Relaxed crystal structures

Rb2SnF6 (P-3m1), relaxed in r2SCAN0:
{"group": "P-3m1", "cell": {"a": 6.018, "c": 4.759}, "sites": [["Rb", "2d", "1/3", "2/3", 0.3014], ["Sn", "1a", 0, 0, 0], ["F", "6i", 0.1569, 0.8431, 0.7736]]}

Rb2ThF6 (P-62m), relaxed in r2SCAN0:
{"group": "P-62m", "cell": {"a": 6.826, "c": 3.824}, "sites": [["Rb", "2d", "1/3", "2/3", 0.5], ["Th", "1a", 0, 0, 0], ["F", "3f", 0.666, 0, 0], ["F", "3g", 0.2194, 0, 0.5]]}

MgBe2F6 (C2), relaxed in r2SCAN0:
{"group": "C2", "cell": {"a": 9.291, "b": 4.571, "c": 5.406, "beta": 88.23}, "sites": [["Mg", "2a", 0, 0.47, 0], ["Be", "4c", 0.2384, 0.8106, 0.6555], ["F", "4c", 0.1384, 0.262, 0.1678], ["F", "4c", 0.0961, 0.7112, 0.7727], ["F", "4c", 0.7696, 0.1408, 0.4105]]}
